Relaxed structures: Pm-3m NbRh3(100) on Fd-3m C(100)

2 cells of NbRh3(100) on 5 of C(100), with [01-1] along [01-3]; the film is strained by +3.1% and +3.1% in the plane and −2.9% along its normal. The learned potential PET-MAD placed the film on the substrate, for up to three pairs of terminations. DFT then relaxed up to 6 Å on each side of the interface, with the rest of the substrate held and the rest of the film rigid, and the same atoms of each slab alone.

The interface (80 C, 10 H, 6 Nb and 18 Rh atoms), relaxed in r2SCAN+rVV10:
114
Lattice="2.5165 5.0329 0 -5.0329 2.5165 0 0 0 38.4" pbc="T T F"
H -0.246 1.26 6.575
H -2.762 3.776 6.575
H -0.246 3.776 6.575
H -2.762 6.292 6.575
H -0.246 6.293 6.575
H -1.362 1.256 7.34
H -3.878 3.772 7.34
H -1.362 3.772 7.34
H 1.154 3.772 7.34
H -1.362 6.288 7.34
C -2.368 1.259 7.592
C 0.148 1.259 7.592
C -2.368 3.776 7.592
C 0.148 3.776 7.592
C -2.368 6.292 7.592
C -2.522 2.517 8.427
C -0.005 2.517 8.427
C -2.522 5.034 8.427
C -0.005 5.033 8.427
C 2.511 5.034 8.427
C -3.776 2.517 9.326
C -1.26 2.517 9.326
C 1.256 2.517 9.326
C -1.26 5.033 9.326
C 1.256 5.033 9.326
C -1.258 1.258 10.21
C -3.774 3.774 10.21
C -1.258 3.775 10.21
C 1.259 3.775 10.21
C -1.258 6.291 10.21
C -2.517 1.258 11.098
C 0 1.258 11.098
C -2.517 3.774 11.098
C 0 3.774 11.098
C -2.517 6.291 11.098
C 0 0 11.983
C -2.517 2.517 11.983
C 0 2.517 11.983
C -2.517 5.033 11.983
C 0 5.033 11.983
C -3.775 2.517 12.873
C -1.258 2.517 12.873
C 1.258 2.517 12.873
C -1.258 5.033 12.873
C 1.258 5.033 12.873
C -1.258 1.258 13.763
C -3.775 3.775 13.763
C -1.258 3.775 13.763
C 1.258 3.775 13.763
C -1.258 6.291 13.763
C -2.516 1.258 14.652
C 0 1.258 14.652
C -2.517 3.775 14.652
C 0 3.775 14.652
C -2.517 6.291 14.652
C 0 0 15.542
C -2.517 2.517 15.542
C 0 2.517 15.542
C -2.517 5.033 15.542
C 0 5.033 15.542
C -3.775 2.517 16.432
C -1.258 2.517 16.432
C 1.258 2.517 16.432
C -1.258 5.033 16.432
C 1.258 5.033 16.432
C -1.26 1.259 17.316
C -3.768 3.765 17.327
C -1.261 3.784 17.327
C 1.259 3.774 17.315
C -1.26 6.291 17.328
C 0.001 1.236 18.186
C -2.517 1.286 18.223
C 0 3.794 18.189
C -2.519 6.264 18.224
C -2.514 3.775 18.258
C 0.001 2.514 19.002
C 0.008 5.095 19.092
C -2.526 7.488 19.094
C -2.504 2.529 19.172
C -2.527 5.022 19.171
C -1.164 2.515 19.979
C 1.166 2.519 19.979
C 1.257 5.034 19.99
C -3.818 2.496 20.059
C -1.214 5.054 20.06
C -0.901 1.253 20.806
C -4.168 3.793 20.792
C -0.864 3.757 20.793
C 0.9 3.78 20.806
C -1.258 6.292 21.024
Rh -2.045 1.728 22.488
Rh -2.99 5.82 22.488
Nb -4.464 3.111 22.724
Nb -0.571 4.438 22.726
Rh -0.001 2.516 24.373
Rh -2.518 3.774 24.389
Rh 1.257 5.032 24.566
Rh -1.259 6.291 24.559
Rh -1.868 1.912 26.346
Rh -3.166 5.636 26.346
Nb -4.394 3.163 26.379
Nb -0.641 4.385 26.378
Rh -0.001 2.516 28.213
Rh -2.519 3.774 28.212
Rh 1.256 5.032 28.212
Rh -1.259 6.291 28.213
Rh -1.889 1.886 30.095
Rh -3.147 5.66 30.095
Nb -4.402 3.148 30.159
Nb -0.627 4.406 30.159
Rh -0.001 2.516 31.83
Rh -2.513 3.771 31.83
Rh 1.262 5.029 31.83
Rh -1.259 6.291 31.83

The strained slab of Pm-3m NbRh3(100) alone (6 Nb and 18 Rh atoms), relaxed in r2SCAN+rVV10:
24
Lattice="2.5165 5.0329 0 -5.0329 2.5165 0 0 0 22.4" pbc="T T F"
Rh -1.945 1.848 6.561
Rh -3.108 5.691 6.561
Nb -4.409 3.093 6.738
Nb -0.643 4.445 6.739
Rh -0.01 2.511 8.361
Rh -2.527 3.769 8.388
Rh 1.248 5.027 8.407
Rh -1.268 6.285 8.433
Rh -1.891 1.884 10.315
Rh -3.161 5.654 10.315
Nb -4.418 3.159 10.358
Nb -0.635 4.379 10.357
Rh -0.01 2.511 12.171
Rh -2.528 3.769 12.17
Rh 1.247 5.027 12.17
Rh -1.268 6.286 12.171
Rh -1.898 1.88 14.054
Nb -4.411 3.143 14.118
Nb -0.636 4.401 14.118
Rh -3.156 5.655 14.054
Rh -0.01 2.511 15.789
Rh -2.522 3.766 15.789
Rh 1.253 5.024 15.789
Rh -1.268 6.286 15.789

The interface (80 C, 10 H, 6 Nb and 18 Rh atoms), relaxed in r2SCAN+rVV10:
114
Lattice="2.5165 5.0329 0 -5.0329 2.5165 0 0 0 38.4" pbc="T T F"
H -0.246 1.26 6.568
H -2.762 3.776 6.568
H -0.246 3.776 6.568
H -2.762 6.292 6.568
H -0.246 6.293 6.568
H -1.362 1.256 7.333
H -3.878 3.772 7.333
H -1.362 3.772 7.333
H 1.154 3.772 7.333
H -1.362 6.288 7.333
C -2.368 1.259 7.585
C 0.148 1.259 7.585
C -2.368 3.776 7.585
C 0.148 3.776 7.585
C -2.368 6.292 7.585
C -2.522 2.517 8.42
C -0.005 2.517 8.42
C -2.522 5.034 8.42
C -0.005 5.033 8.42
C 2.511 5.034 8.42
C -3.776 2.517 9.319
C -1.26 2.517 9.319
C 1.256 2.517 9.319
C -1.26 5.033 9.319
C 1.256 5.033 9.319
C -1.258 1.258 10.202
C -3.774 3.774 10.202
C -1.258 3.775 10.202
C 1.259 3.775 10.202
C -1.258 6.291 10.202
C -2.517 1.258 11.09
C 0 1.258 11.09
C -2.517 3.774 11.09
C 0 3.774 11.09
C -2.517 6.291 11.09
C 0 0 11.976
C -2.517 2.517 11.976
C 0 2.517 11.976
C -2.517 5.033 11.976
C 0 5.033 11.976
C -3.775 2.517 12.866
C -1.258 2.517 12.866
C 1.258 2.517 12.866
C -1.258 5.033 12.866
C 1.258 5.033 12.866
C -1.258 1.258 13.756
C -3.775 3.775 13.756
C -1.258 3.775 13.756
C 1.258 3.775 13.756
C -1.258 6.291 13.756
C -2.516 1.258 14.645
C 0 1.258 14.645
C -2.517 3.775 14.645
C 0 3.775 14.645
C -2.517 6.291 14.645
C 0 0 15.535
C -2.517 2.517 15.535
C 0 2.517 15.535
C -2.517 5.033 15.535
C 0 5.033 15.535
C -3.775 2.517 16.425
C -1.258 2.517 16.425
C 1.258 2.517 16.425
C -1.258 5.033 16.425
C 1.258 5.033 16.425
C -1.257 1.256 17.32
C -3.776 3.776 17.304
C -1.252 3.767 17.321
C 1.251 3.785 17.321
C -1.254 6.289 17.304
C 0.003 1.295 18.213
C -2.521 3.746 18.176
C -2.513 6.312 18.174
C -0.001 6.257 18.212
C 0.002 3.78 18.254
C -2.527 5.024 18.986
C 0.017 0.07 19.077
C -2.527 2.442 19.077
C 0.016 2.546 19.166
C -0.007 5.019 19.176
C -3.769 2.511 19.981
C -1.297 2.509 20.035
C -3.687 5.041 19.982
C -1.359 5.024 19.969
C 1.304 5.072 20.067
C -3.377 3.761 20.783
C -1.768 3.773 20.796
C 1.759 3.784 20.764
C -1.704 6.274 20.753
C -1.182 1.297 20.96
Rh 0.313 1.402 22.45
Rh -2.089 2.604 22.548
Rh -0.849 5.37 22.487
Rh 1.579 3.903 22.752
Nb -3.981 2.099 24.343
Rh -1.536 0.794 24.419
Nb -0.328 3.243 24.374
Rh -2.733 4.519 24.369
Rh 0.376 1.417 26.28
Rh -2.153 2.666 26.293
Rh 1.64 3.924 26.272
Rh -0.889 5.184 26.303
Rh -1.509 0.779 28.145
Nb -4.03 2.04 28.096
Nb -0.256 3.299 28.096
Rh -2.767 4.554 28.145
Rh 0.378 1.408 30.047
Rh -2.139 2.667 30.046
Rh 1.635 3.925 30.046
Rh -0.88 5.183 30.047
Nb -4.026 2.038 31.743
Nb -0.251 3.297 31.743
Rh -1.507 0.781 31.855
Rh -2.765 4.555 31.855

The strained slab of Pm-3m NbRh3(100) alone (6 Nb and 18 Rh atoms), relaxed in r2SCAN+rVV10:
24
Lattice="2.5165 5.0329 0 -5.0329 2.5165 0 0 0 22.4" pbc="T T F"
Rh 0.356 1.255 6.56
Rh -2.161 2.513 6.56
Rh 1.614 3.771 6.56
Rh -0.903 5.03 6.56
Nb -0.274 3.143 8.229
Nb -1.532 6.917 8.229
Rh -2.79 4.401 8.345
Rh 0.984 5.659 8.345
Rh 0.356 1.255 10.22
Rh -2.161 2.513 10.22
Rh 1.614 3.771 10.22
Rh -0.902 5.03 10.22
Nb -0.277 3.144 12.027
Nb -1.535 6.919 12.027
Rh -2.788 4.399 12.077
Rh 0.987 5.658 12.077
Rh 0.357 1.254 13.978
Rh -2.16 2.512 13.977
Rh 1.615 3.77 13.977
Rh -0.901 5.028 13.978
Nb -0.272 3.142 15.675
Nb -1.53 6.917 15.675
Rh -2.786 4.401 15.786
Rh 0.989 5.659 15.786
